Crystal record: VMnPd6 (P4/mmm)

This crystal was built from TaMnNi6 (P4/mmm; itself a constructed crystal) by replacing Ni by Pd, then replacing Ta by V.

Method
Our DFT code relaxed the cell in PBEsol, with our DFT code's soft PAW datasets, plane waves to 420 eV, Gaussian smearing of 0.1 eV. A copy was also relaxed with the hybrid HSE06 (our DFT code) and the machine-learned potential MACE-MPA-0.

Computing times, on virtual CPUs of a shared AMD EPYC server
Method | k-points | One run
PBEsol (our DFT code) | 7×7×10 | 55 s on 1 CPU
r2SCAN (our DFT code) | 7×7×10 | 69 s on 1 CPU
OFR2 (VASP) | 7×7×10 | not given
HSE06 (our DFT code) | 6×6×8 | 72 s on 12 CPUs
MACE-MPA-0 | n/a | under 1 s on 1 CPU
PBEsol+DMFT (w2dynamics) | 10×8×8 | not given
One run is the wall time to compute the 8-atom cell from scratch, at fixed geometry with those k-points, plus any analysis of its bands, orbitals and charges, which differs between methods. DMFT's k-points and times are for primitive cells, which can have fewer atoms, and one run covers its bands and all the iterations of its loop.

The formation energy's elemental references include antiferromagnetic fcc Mn. HSE06 tends to make a metal's bands too wide and its moments too large, so a GGA is often nearer to measurement. Bulk VMnPd6 was computed with parallel spins. At its relaxed geometry under PBEsol, the lower of two antiparallel starts ends about 20 meV per magnetic atom higher, and no other order was tried.

Structure
The crystal is tetragonal (P4/mmm). Its primitive cell in JSON:
{"lattice_angstrom": [[5.4462, 0.0, 0.0], [0.0, 5.4462, 0.0], [0.0, 0.0, 3.8186]], "species": ["Mn", "Pd", "Pd", "Pd", "Pd", "Pd", "Pd", "V"], "fractional": [[0.5, 0.5, 0.0], [0.0, 0.5, 0.0], [0.5, 0.0, 0.0], [0.2455, 0.2455, 0.5], [0.7545, 0.7545, 0.5], [0.7545, 0.2455, 0.5], [0.2455, 0.7545, 0.5], [0.0, 0.0, 0.0]]}

Properties
Property | Method and value
Formation energy (eV/atom) | PBEsol gives −0.252, MACE-MPA-0 gives −0.274
Spin moment per atom (μB) | PBEsol gives 0.59, HSE06 gives 0.86
Volume per atom (Å³) | PBEsol gives 14.16, MACE-MPA-0 gives 15.08
Bulk modulus (GPa) | PBEsol gives 201, MACE-MPA-0 gives 161

It has no band gap in PBEsol, and the states at the Fermi level are mainly Pd d and V d. It has none in HSE06 either. Dynamical mean-field theory (PBEsol+DMFT in w2dynamics; U = 6 eV and J = 0.76 eV on Mn d; U = 5.1 eV and J = 0.7 eV on Pd d; U = 4.9 eV and J = 0.64 eV on V d) describes the paramagnet at 600 K. Such results depend on U and J. The paramagnet is a metal whose carriers scatter off the localised d electrons of Mn, so no mass enhancement is given. It has unscreened d moments of up to 4.1 μB.

Stability
At 0 K, PBEsol finds no imaginary vibration at the zone centre.